Relaxed structures: Be3Ir on amorphous Al2O3

The learned potential PET-MAD made the oxide and the electrode by melting and quenching. DFT then relaxed the atoms toward forces of 0.1 eV/Å.

A periodic stack of oxide and electrode (Al58Be95Ir31O87), relaxed in r2SCAN:
271
Lattice="10.5 0 0 0 10.5 0 0 0 28.2063" pbc="T T T"
O 9.05 5.93 0.168
O 0.775 6.888 0.22
O 8.841 8.503 0.315
Al 1.577 3.135 0.38
O 6.425 6.879 0.39
Al 8.41 10.333 0.354
O 4.355 10.372 0.386
Al 4.696 1.498 0.645
O 3.362 2.694 0.611
O 0.103 4.089 0.905
O 1.777 9.604 1.004
Al 5.115 5.938 1.083
Al 7.45 7.975 1.246
O 0.916 1.631 1.341
O 6.943 9.59 1.42
Al 10.418 5.772 1.487
O 3.508 6.47 1.486
O 8.568 0.848 1.844
Al 9.234 2.543 1.757
O 5.806 1.626 2.004
O 7.827 3.607 2.357
O 5.778 5.061 2.42
Al 6.941 0.315 2.669
O 1.146 6.259 2.744
Al 1.967 9.623 2.742
O 7.391 7.189 2.827
Al 7.645 5.306 2.984
O 9.374 5.657 3.009
Al 6.416 2.821 3.147
Al 2.811 6.567 3.09
Al 0.962 1.412 3.172
O 10.19 2.671 3.317
O 2.651 0.623 3.403
O 0.362 10.158 3.404
O 2.718 8.26 3.649
O 6.226 9.689 4.007
O 7.243 1.512 4.064
Al 5.098 5.095 4.071
O 3.268 5.21 4.126
Al 6.532 7.95 4.139
Al 0.063 6.247 4.179
O 5.112 3.325 4.272
O 5.106 6.871 4.383
O 7.03 4.959 4.649
O 1.338 2.03 4.992
Al 0.042 3.218 5.005
O 0.014 7.76 4.966
Al 0.088 9.487 5.035
Al 2.594 0.838 5.243
O 0.734 4.887 5.187
Al 8.19 1.258 5.502
Al 2.817 8.425 5.47
O 4.338 1.091 5.608
Al 5.609 10.293 5.643
O 8.915 2.916 5.731
O 1.77 9.792 5.697
Al 2.476 5.142 5.804
O 6.903 7.768 5.808
Al 4.753 2.784 5.935
O 9.395 10.483 5.851
O 4.448 8.976 5.993
Al 7.651 4.157 6.116
O 3.084 6.825 6.159
Al 5.013 7.294 6.193
O 3.428 3.813 6.518
O 7.066 0.307 6.558
O 6.334 3.091 6.664
O 8.307 5.408 7.157
Al 7.503 7.006 7.285
O 5.722 6.659 7.645
Al 8.592 10.134 7.607
O 8.494 8.343 7.839
Be 2.934 3.544 8.072
Be 6.355 2.596 8.163
Be 9.069 4.665 8.426
Be 0.912 1.677 8.581
Be 2.959 0.992 8.658
Ir 0.757 4.095 8.943
Be 1.589 6.586 8.868
Be 1.228 10.057 8.85
Be 9.337 2.509 8.977
Be 4.941 6.625 9.043
Be 9.286 8.414 9.232
Be 5.619 9.914 9.381
Ir 4.903 1.514 9.518
Ir 9.749 0.336 9.686
Be 4.811 3.746 9.761
Ir 3.081 5.265 9.824
Be 7.371 1.051 9.859
Ir 7.346 3.405 9.912
Be 10.421 6.093 9.897
Be 3.103 7.659 9.88
Be 2.744 2.812 10.114
Be 7.859 5.536 10.198
Be 6.886 7.32 10.208
Ir 0.889 8.327 10.271
Be 3.722 9.993 10.303
Be 0.457 2.433 10.529
Be 9.505 4.191 10.59
Ir 5.673 5.502 10.813
Ir 1.893 0.58 10.884
Ir 5.088 8.355 10.907
Be 7.457 9.198 10.94
Be 8.822 2.136 11.07
Ir 8.93 7.227 11.16
Be 5.77 0.215 11.323
Be 1.466 4.352 11.322
Be 1.58 6.597 11.546
Be 9.685 9.335 11.553
Be 3.955 1.616 11.676
Be 5.887 3.274 11.746
Be 3.811 6.388 11.693
Be 2.826 8.411 11.872
Be 10.365 0.932 12.013
Ir 3.7 3.859 12.136
Be 1.937 2.389 12.199
Be 10.117 5.595 12.207
Ir 8.02 0.393 12.345
Be 6.804 7.055 12.314
Ir 7.837 4.781 12.387
Ir 10.299 3.348 12.643
Be 1.355 9.706 12.692
Be 7.773 2.648 12.927
Ir 3.899 10.179 12.938
Be 8.328 8.563 13.031
Be 6.147 9.378 12.955
Be 5.321 5.353 13.053
Be 4.654 7.785 13.132
Ir 0.264 7.748 13.218
Be 5.986 1.161 13.28
Ir 2.644 6.058 13.718
Be 8.745 6.56 13.681
Be 9.856 9.987 13.672
Be 9.443 1.553 13.843
Be 1.912 3.621 13.884
Ir 1.288 1.085 13.958
Be 3.742 2.058 13.968
Ir 5.913 3.421 14.177
Be 0.216 5.155 14.226
Be 2.604 8.326 14.162
Be 7.041 5.469 14.48
Ir 6.755 7.717 14.52
Be 7.644 10.063 14.594
Be 3.798 4.287 14.676
Be 7.603 1.654 14.814
Be 4.804 6.431 14.849
Ir 8.694 3.906 14.898
Be 4.816 8.945 14.981
Be 0.834 9.351 15.018
Be 3.111 10.386 15.027
Be 0.154 2.661 15.152
Be 1.052 7.078 15.252
Be 9.016 8.384 15.282
Ir 5.515 0.668 15.505
Ir 9.7 0.402 15.835
Be 1.93 4.929 15.765
Be 9.292 5.953 15.869
Be 3.044 6.701 15.958
Ir 2.336 2.719 16.128
Be 4.627 2.836 16.094
Be 1.496 0.552 16.219
Be 5.759 4.872 16.261
Be 6.836 2.905 16.356
Be 6.648 9.113 16.377
Be 10.323 4.214 16.622
Be 7.343 6.774 16.579
Ir 2.417 8.821 16.689
Be 7.516 0.581 16.823
Be 8.867 2.489 16.752
Be 3.575 0.967 16.93
Ir 5.101 7.407 16.954
Be 0.15 8.199 17.015
Be 4.622 9.612 17.046
Be 0.335 2.007 17.269
Ir 7.981 4.67 17.541
Ir 1.062 6.191 17.483
Be 5.625 1.431 17.646
Ir 3.724 4.939 17.556
Be 9.123 6.777 17.823
Ir 8.732 9.108 17.754
Be 0.541 10.123 17.864
Be 1.537 3.826 17.951
Be 5.748 3.685 18.131
Be 6.066 5.822 18.14
Be 3.148 7.15 18.053
Be 9.275 0.845 18.155
Be 3.679 2.771 18.157
Be 6.837 8.121 18.246
Be 1.89 1.501 18.422
Be 2.678 10.085 18.43
Be 10.083 5.007 18.665
Ir 7.451 2.032 18.814
Be 9.698 2.923 18.998
Be 10.056 8.13 19.239
Be 2.229 5.526 19.255
Be 7.973 10.251 19.52
Be 5.389 2.114 19.727
Be 7.96 4.133 19.679
O 2.3 6.039 20.705
O 10.012 7.802 20.774
O 7.976 4.801 21.123
Al 7.152 1.23 21.165
O 5.385 1.949 21.223
O 5.185 4.743 21.237
O 7.933 10.023 21.169
Al 0.838 6.794 21.489
O 6.886 7.47 21.468
Al 9.57 4.149 21.592
Al 8.516 8.368 21.642
Al 3.721 5.628 21.657
Al 6.644 5.717 21.68
O 0.142 5.395 22.315
Al 5.781 3.284 22.366
O 4.234 7.131 22.451
Al 5.543 8.331 22.463
O 5.147 9.98 22.513
O 7.298 2.177 22.735
O 1.442 7.717 22.848
O 3.055 5.008 23.184
O 6.375 4.926 23.327
O 9.044 7.905 23.35
O 9.369 3.734 23.413
Al 4.43 0.653 23.529
O 4.62 2.6 23.599
Al 2.764 6.84 23.879
O 6.383 7.804 23.93
O 2.783 0.727 24.047
Al 8.316 2.54 24.145
Al 0.24 4.795 24.117
Al 3.091 3.536 24.166
Al 0.176 7.804 24.246
O 1.368 3.373 24.43
Al 5.888 6.176 24.446
O 1.097 6.268 24.745
O 3.02 8.47 24.803
O 0.404 9.546 24.795
Al 7.963 7.873 24.863
Al 2.12 9.981 25.02
O 5.333 0.643 25.127
O 9.584 1.546 25.058
O 4.275 6.335 25.108
O 7.962 9.635 25.312
O 7.086 2.651 25.425
Al 5.317 2.369 25.472
Al 0.344 2.682 25.704
O 3.893 3.43 25.744
O 7.117 6.383 25.725
Al 9.559 10.351 25.663
O 9.536 7.582 25.84
O 10.008 4.208 26.018
Al 4.202 7.871 25.96
Al 6.424 10.144 26.108
O 5.562 8.727 26.474
O 2.152 10.251 26.795
O 1.161 2.148 27.136
Al 7.307 2.445 27.275
Al 6.683 5.728 27.262
O 7.27 0.602 27.364
O 5.434 2.421 27.419
O 7.459 4.236 27.408
O 3.244 7.734 27.444
O 9.915 10.478 27.423
Al 3.943 3.775 27.469
Al 9.25 4.263 27.64
Al 9.781 7.358 27.556
O 5 5.156 27.729
O 2.379 4.675 27.801
Al 0.999 0.513 28.044
Al 3.095 9.413 28.035
O 8.903 2.55 28.155
Al 2.422 6.378 28.189

A periodic stack of oxide and electrode (Al58Be95Ir31O87), relaxed in r2SCAN:
271
Lattice="10.5 0 0 0 10.5 0 0 0 27.6517" pbc="T T T"
O 7.611 10.118 0.037
O 9.899 0.58 0.217
O 7.296 2.3 0.285
O 2.602 1.66 0.482
O 6.898 7.351 0.475
O 2.322 9.686 0.646
Al 2.238 7.702 0.911
Al 8.294 0.974 0.974
Al 6.996 4.043 1.016
Al 0.437 9.761 0.981
O 5.214 3.359 1.053
O 0.384 3.009 1.184
O 4.096 7.799 1.23
Al 1.525 4.532 1.372
O 0.679 8.134 1.797
Al 2.529 0.63 1.885
O 2.267 6.164 1.876
O 10.487 5.183 2.111
O 6.563 5.442 2.174
Al 7.265 7.05 2.246
O 8.047 3.626 2.416
Al 9.787 3.587 2.391
O 0.914 0.3 2.476
Al 4.19 3.052 2.453
O 8.586 0.649 2.617
O 2.681 3.909 2.6
Al 0.139 6.784 2.819
Al 4.417 7.912 2.969
O 3.763 1.337 3.059
O 8.858 7.133 3.07
O 6.164 8.194 3.11
Al 10.044 0.789 3.546
Al 2.622 5.42 3.624
Al 6.898 4.384 3.708
O 10.136 2.595 3.809
O 5.129 3.794 3.798
O 4.093 6.439 3.986
O 3.769 9.253 3.982
O 1.273 6.431 4.246
Al 4.292 0.597 4.677
O 6.91 5.935 4.727
Al 6.431 8.976 4.722
O 9.323 5.104 4.794
O 6.091 0.186 4.864
Al 8.616 6.717 4.91
O 7.465 3.086 4.959
O 10.079 10.401 4.999
Al 9.226 3.428 5.08
O 2.594 4.129 5.165
Al 5.327 6.353 5.326
O 7.924 8.399 5.263
Al 4.275 3.656 5.393
O 4.863 2.063 5.737
Al 6.656 1.713 5.757
O 5.239 8.063 5.766
Al 3.57 8.751 5.751
O 10.059 7.536 5.883
Al 9.365 9.191 5.949
Al 1.058 6.659 6.025
O 3.344 10.464 6.151
O 10.202 2.928 6.435
O 4.968 4.971 6.371
Al 1.394 3.622 6.49
O 2.547 7.587 6.566
O 7.798 1.532 7.102
O 1.039 5.241 7.077
O 2.324 2.44 7.394
O 8.884 9.759 7.525
Al 2.83 0.733 7.736
Be 5.47 4.695 7.791
Al 9.227 2.467 7.868
Be 7.738 0.205 8.081
Be 3.039 7.393 8.122
Be 0.953 5.223 8.713
Be 9.267 8.981 8.78
Be 7.167 5.916 8.995
Be 1.911 2.52 9.079
Be 3.659 4.501 9.337
Be 9.149 5.009 9.277
Be 6.698 8.159 9.407
Be 0.203 0.882 9.509
Be 5.864 2.037 9.478
Be 4.854 6.429 9.606
Be 0.479 7.373 9.554
Be 4.386 0.464 9.73
Be 2.103 8.707 9.708
Ir 5.876 4.313 9.806
Ir 8.8 7.079 9.848
Ir 4.4 8.604 9.787
Ir 10.211 3.196 9.911
Ir 6.446 10.36 9.939
Ir 2.266 0.362 10.026
Be 7.901 3.259 9.955
Ir 2.522 6.39 9.972
Be 8.467 0.931 10.458
Be 1.892 4.246 10.606
Ir 10.488 9.337 10.638
Ir 3.773 2.619 10.718
Be 8.215 9.108 10.717
Be 0.128 5.716 10.868
Be 6.731 6.437 10.973
Be 1.498 2.189 11.158
Be 3.911 4.862 11.363
Be 10.281 0.98 11.533
Ir 6.779 2.231 11.6
Be 1.724 7.854 11.628
Ir 8.421 4.846 11.711
Be 5.941 8.573 11.681
Be 9.011 2.691 11.898
Be 3.979 7.168 11.866
Be 3.421 9.489 11.9
Be 5.058 0.735 11.975
Be 8.645 7.264 12.137
Be 7.089 10.444 12.115
Be 0.322 4.051 12.201
Be 6.106 4.511 12.228
Be 2.997 1.361 12.45
Be 2.6 3.543 12.723
Ir 1.944 5.699 12.665
Be 9.426 9.424 12.714
Ir 1.174 10.472 12.901
Be 0.518 2.18 13.186
Be 10.094 5.789 13.169
Ir 6.527 6.741 13.177
Be 0.472 8.149 13.308
Ir 8.766 1.023 13.368
Ir 4.818 2.835 13.373
Be 4.41 5.26 13.405
Be 7.28 3.1 13.722
Ir 2.737 8.142 13.734
Be 7.573 9.16 13.744
Be 6.399 1.076 13.763
Ir 5.305 9.474 13.806
Be 9.364 3.475 14.001
Be 8.025 5.284 14.056
Be 3.142 10.35 14.057
Be 4.653 7.242 14.167
Be 1.108 4.243 14.432
Ir 9.082 7.501 14.45
Ir 2.355 2.043 14.613
Be 0.921 6.636 14.712
Be 0.17 0.898 14.784
Be 3.547 3.898 14.912
Be 2.921 6.019 14.911
Be 4.71 0.848 15.198
Be 6.472 7.986 15.228
Be 9.207 9.905 15.206
Be 5.773 2.883 15.4
Ir 0.941 9.211 15.435
Be 8.429 1.637 15.548
Ir 5.316 5.338 15.535
Be 9.645 5.357 15.563
Be 6.844 10.315 15.566
Be 3.506 9.128 15.823
Ir 7.797 3.838 15.938
Be 7.625 6.254 15.903
Be 2.421 0.489 16.116
Be 10.164 3.346 16.242
Be 4.367 7.133 16.309
Be 10.373 7.354 16.358
Be 1.892 3.182 16.459
Be 8.245 8.457 16.483
Be 3.894 2.249 16.743
Be 2.059 7.519 16.701
Be 3.466 4.981 16.819
Ir 1.198 5.317 16.78
Ir 0.334 1.021 17.043
Ir 6.29 1.497 17.213
Be 8.367 0.095 17.323
Be 5.377 3.853 17.439
Be 4.136 0.164 17.46
Ir 6.455 7.497 17.506
Be 1.895 9.591 17.531
Be 8.895 2.295 17.615
Be 8.722 6.787 17.802
Be 6.001 9.675 17.755
Be 7.033 5.357 17.892
Ir 10.056 9.024 17.929
Be 2.273 1.597 18.08
Ir 3.906 8.379 18.064
Be 0.584 3.04 18.232
Ir 9.291 4.605 18.198
Be 4.866 6.05 18.151
Be 7.276 3.392 18.379
Be 0.41 6.863 18.373
Be 2.624 6.306 18.563
Ir 2.926 3.746 18.677
Be 4.579 1.98 18.79
Be 7.919 8.48 18.893
Be 0.916 4.964 19.044
Be 10.118 0.482 19.127
Be 7.322 1.109 19.093
Be 2.055 8.459 19.412
Be 5.004 4.195 19.556
Al 3.961 9.934 19.912
Al 10.009 8.196 20.138
Be 9.576 4.191 20.215
O 4.555 1.264 20.44
O 8.239 7.898 20.437
Be 2.531 4.893 20.527
O 7.367 0.878 20.619
O 2.355 9.585 20.624
O 10.201 0.737 20.726
Al 3.582 2.657 21.102
O 5.081 3.933 21.123
O 5.106 9.541 21.321
O 2.001 1.727 21.445
Al 1.202 0.044 21.519
Al 5.859 0.632 21.497
O 9.976 3.827 21.624
Al 7.591 6.839 21.629
Al 8.761 0.922 21.683
O 0.106 8.745 21.718
O 5.78 6.81 21.867
Al 1.039 3.097 21.959
O 2.438 4.346 22.045
O 7.601 5.073 22.092
Al 5.83 5.037 22.211
Al 4.853 8.227 22.415
O 8.562 10.137 22.931
O 8.641 2.152 22.984
O 6.236 1.173 23.093
Al 8.712 3.985 23.072
O 8.264 7.516 23.136
Al 9.611 8.682 23.143
O 3.982 2.542 23.213
O 3.353 8.361 23.398
O 1.14 10.425 23.386
Al 3.466 4.154 23.566
O 0.872 2.645 23.698
O 5.038 4.962 23.796
O 5.739 8.716 23.88
Al 7.885 0.903 24.116
Al 1.831 8.943 24.105
O 9.873 4.864 24.159
Al 5.12 1.709 24.399
O 0.317 8.064 24.434
Al 7.145 7.878 24.454
Al 0.54 1.124 24.59
O 7.639 3.98 24.662
Al 0.748 4.022 24.767
O 2.378 4.771 24.854
Al 4.268 9.152 24.909
O 4.12 0.43 25.072
O 9.429 0.556 25.155
Al 6.102 4.714 25.346
O 6.704 0.767 25.434
O 6.76 6.434 25.356
O 2.593 9.217 25.672
O 5.281 3.073 25.756
Al 8.944 4.515 25.835
O 8.138 8.519 25.755
O 1.563 1.309 25.997
O 10.379 3.42 26.19
Al 0.275 7.45 26.155
O 9.514 6.223 26.422
O 5.222 8.708 26.412
Al 2.852 5.439 26.493
Al 9.074 9.953 26.572
Al 2.99 0.341 26.706
O 4.535 5.878 26.685
Al 7.862 6.802 26.734
Al 6.155 10.2 26.738
O 1.829 6.883 26.911
O 7.535 4.841 27.117
O 10.368 8.842 27.107
Al 5.58 2.268 27.343
Al 1.135 2.501 27.333
O 2.121 4.161 27.403
O 4.869 0.664 27.492
Al 5.168 7.317 27.519

A periodic stack of oxide and electrode (Al58Be95Ir31O87), relaxed in r2SCAN:
271
Lattice="10.5 0 0 0 10.5 0 0 0 28.253" pbc="T T T"
O 8.795 8.276 0.049
O 0.323 10.443 0.015
Al 6.947 9.003 0.328
O 6.151 0.222 0.424
O 8.387 1.707 0.363
O 6.122 7.404 0.441
Al 7.08 5.987 0.789
Al 9.923 1.069 0.908
Al 9.924 7.158 0.882
Al 2.444 1.399 1.305
Al 4.225 6.165 1.295
Al 2.282 8.739 1.391
O 0.782 1.939 1.702
O 5.757 5.181 1.712
O 8.591 6.294 1.735
Al 7.337 0.922 1.804
O 0.985 7.541 1.786
O 3.828 7.897 1.927
O 7.312 9.55 2.097
O 2.601 10.327 2.117
O 3.034 5.238 2.298
O 6.532 2.358 2.391
O 9.183 0.847 2.536
O 3.182 2.277 2.606
Al 6.234 3.938 2.977
Al 1.765 6.239 3.106
Al 0.071 1.516 3.362
O 0.099 5.609 3.426
Al 8.842 5.971 3.448
Al 3.208 3.777 3.606
Al 4.164 8.413 3.603
Al 2.924 0.862 3.809
O 7.685 4.613 3.833
Al 7.358 9.045 3.779
O 2.599 7.551 4.119
O 8.488 7.628 4.054
O 4.869 4.26 4.151
O 5.821 8.055 4.205
O 1.181 0.408 4.305
O 4.016 10.049 4.43
O 10.488 2.861 4.479
O 2.154 4.9 4.563
O 7.5 0.001 4.715
O 3.158 2.287 4.935
Al 0.438 4.596 4.93
O 9.329 5.588 5.565
Al 7.896 4.422 5.653
Al 4.862 5.042 5.743
Al 9.12 7.491 5.725
O 0.018 8.462 5.823
Al 0.905 9.926 5.84
Al 7.372 1.226 5.945
O 6.003 2.303 5.876
Al 2.613 7.376 5.888
O 4.303 6.699 5.951
Al 6.011 7.438 5.965
O 8.513 2.758 6.149
O 6.514 5.48 6.117
Al 4.338 2.334 6.187
Al 4.103 9.87 6.247
Al 10.28 2.432 6.272
O 2.501 9.114 6.368
O 0.803 3.84 6.601
O 7.642 7.939 6.557
O 0.269 0.814 6.84
O 5.42 8.941 6.852
O 3.978 3.99 6.964
O 1.832 6.332 7.017
O 3.912 0.888 7.093
O 7.626 0.277 7.432
Al 2.158 4.603 7.484
Al 6.954 9.108 7.916
Be 3.142 0.85 8.372
Be 0.349 0.741 8.469
Be 1.7 6.705 8.539
Be 4.279 4.12 8.707
Be 7.998 0.705 8.862
Be 9.167 6.87 8.927
Be 6.735 5.232 9.216
Be 1.732 2.931 9.409
Be 0.392 4.826 9.369
Be 9.27 8.79 9.725
Be 5.855 1.989 9.809
Be 9.562 2.734 9.841
Ir 2.57 4.957 9.898
Ir 7.111 7.568 9.943
Ir 1.955 0.853 10.033
Ir 8.842 5.047 9.996
Be 4.915 6.289 10.059
Be 0.978 9.281 10.061
Ir 0.569 7.024 10.334
Be 4.156 0.592 10.419
Ir 6.401 10.416 10.418
Ir 9.617 0.409 10.453
Be 5.032 8.537 10.541
Be 7.441 3.566 10.616
Ir 5.273 3.946 10.679
Be 2.897 7.225 10.704
Be 3.261 2.771 10.975
Be 8.988 7.034 11.089
Be 6.708 5.715 11.193
Be 7.728 1.498 11.301
Be 2.917 9.606 11.345
Be 0.939 2.345 11.437
Be 8.066 9.257 11.487
Be 0.113 4.944 11.597
Be 5.316 1.745 11.844
Be 3.869 5.391 11.802
Be 10.107 8.835 11.753
Be 0.989 0.05 12.105
Ir 9.239 2.959 12.151
Be 1.526 8.185 12.238
Be 1.766 6.123 12.27
Be 6.23 8.649 12.301
Be 8.461 5.138 12.361
Be 4.732 10.208 12.444
Be 7.599 7.088 12.598
Be 9.217 0.376 12.667
Ir 2.953 1.199 12.721
Ir 4.094 7.839 12.662
Be 6.898 0.178 12.808
Be 6.624 3.326 12.75
Ir 1.975 3.915 12.908
Be 4.357 3.437 13.011
Ir 10.033 6.844 13.11
Ir 5.867 5.463 13.258
Be 2.787 9.516 13.436
Be 0.593 2.064 13.533
Be 10.102 4.421 13.626
Be 3.313 5.731 13.679
Be 0.261 9.146 13.81
Be 7.937 1.87 13.853
Ir 8.178 8.909 13.869
Ir 5.58 1.607 14.134
Be 5.819 9.619 14.239
Be 1.143 5.611 14.342
Be 6.266 7.515 14.275
Be 7.825 4.352 14.401
Be 1.641 0.454 14.52
Be 8.214 6.66 14.573
Ir 1.964 7.685 14.55
Be 2.931 2.488 14.675
Ir 9.839 0.564 14.765
Be 3.793 0.455 14.904
Be 4.676 6.408 15.032
Be 1.037 3.634 15.068
Be 5.651 3.853 15.124
Be 4.032 8.651 15.097
Be 7.47 0.168 15.161
Be 9.46 2.856 15.172
Be 10.016 7.676 15.214
Ir 2.99 4.811 15.666
Ir 9.662 5.178 15.72
Ir 6.737 5.855 16.047
Be 1.064 9.331 15.951
Be 4.534 2.168 16.214
Be 7.286 8.496 16.156
Be 0.817 1.276 16.326
Be 6.758 1.911 16.272
Be 1.073 6.644 16.32
Be 3.215 7.167 16.436
Be 9.289 9.664 16.438
Ir 5.45 10.247 16.379
Be 7.939 3.763 16.689
Be 5.27 7.777 16.652
Be 2.372 2.942 16.888
Be 1.003 4.582 16.939
Be 4.669 5.554 17.046
Ir 2.905 0.706 17.123
Be 8.665 6.85 17.062
Ir 9.113 1.642 17.184
Be 10.336 8.134 17.418
Be 7.466 0.12 17.557
Be 2.463 5.79 17.823
Be 3.9 9.214 17.763
Ir 5.66 3.477 17.857
Be 5.207 1.244 17.991
Be 9.82 3.729 18.115
Be 6.766 7.13 18.112
Ir 0.558 10.122 18.081
Be 1.864 7.937 18.213
Be 6.093 9.067 18.271
Ir 0.108 6.165 18.369
Ir 8.377 8.777 18.414
Ir 7.939 5.118 18.506
Be 1.292 1.707 18.568
Be 3.548 2.458 18.571
Be 7.796 2.625 18.644
Ir 4.163 7.139 18.611
Ir 1.731 3.856 18.919
Be 3.873 4.537 18.9
Be 5.779 5.538 18.966
Be 9.419 0.576 19.204
Be 2.335 9.942 19.402
Be 10.48 8.403 19.554
Be 2.032 6.251 19.828
Be 6.665 3.728 19.921
Be 9.475 5.437 20.11
Al 7.993 9.647 20.643
O 9.315 0.533 20.847
Al 7.994 1.919 20.97
O 2.377 9.823 21.03
O 10.477 8.639 21.112
O 2.526 6.553 21.295
O 6.926 0.407 21.407
Al 0.535 10.387 21.448
O 6.551 3.526 21.523
O 9.191 5.855 21.552
O 4.5 1.331 21.661
O 1.114 1.729 21.675
Al 3.034 8.264 21.726
O 7.868 8.375 21.927
O 4.909 8.59 21.86
Al 2.827 1.799 22.025
O 8.964 3.107 21.958
Al 9.45 7.547 21.992
O 3.431 3.535 22.107
Al 5.402 10.368 22.109
Al 7.904 4.696 22.22
Al 5.115 2.942 22.316
Al 2.61 5.111 22.415
Al 0.121 2.963 22.516
Al 6.342 7.636 22.533
O 6.638 5.928 22.678
O 0.88 4.607 22.786
O 0.421 10.217 23.278
O 2.42 8.231 23.414
O 10.3 7.323 23.559
O 2.882 1.231 23.731
O 3.518 5.696 23.75
O 8.563 5.001 23.901
Al 10.242 5.565 23.854
O 5.392 10.26 23.854
O 5.572 2.49 23.957
O 0.243 2.403 24.179
O 6.533 7.828 24.295
Al 0.791 8.738 24.261
Al 1.285 0.867 24.474
Al 3.267 7.168 24.533
Al 4.455 1.126 24.639
Al 7.142 6.079 24.587
Al 5.751 9.165 25.343
O 6.107 5.003 25.441
O 1.775 9.852 25.364
Al 5.54 3.435 25.498
O 0.205 5.068 25.504
O 4.356 8.03 25.696
O 3.973 2.654 25.754
Al 0.323 3.183 25.805
O 2.088 6.953 25.89
O 10.178 8.795 25.908
O 8.35 6.585 25.953
O 4.875 0.188 26.135
O 1.274 1.655 26.191
Al 8.618 8.242 26.512
O 9.252 3.384 26.594
O 7.071 9.109 26.625
Al 2.671 2.495 26.839
Al 9.178 5.234 26.766
Al 1.472 5.635 26.902
Al 0.96 9.646 26.893
O 6.265 2.546 26.952
O 1.713 3.917 27.042
Al 3.306 7.665 27.034
Al 5.22 1.15 27.544
Al 7.842 3.023 27.605
O 10.471 6.049 27.837
O 2.33 8.857 27.877
O 7.812 4.78 27.977
O 3.315 6.224 28.012
O 3.483 1.637 28.154
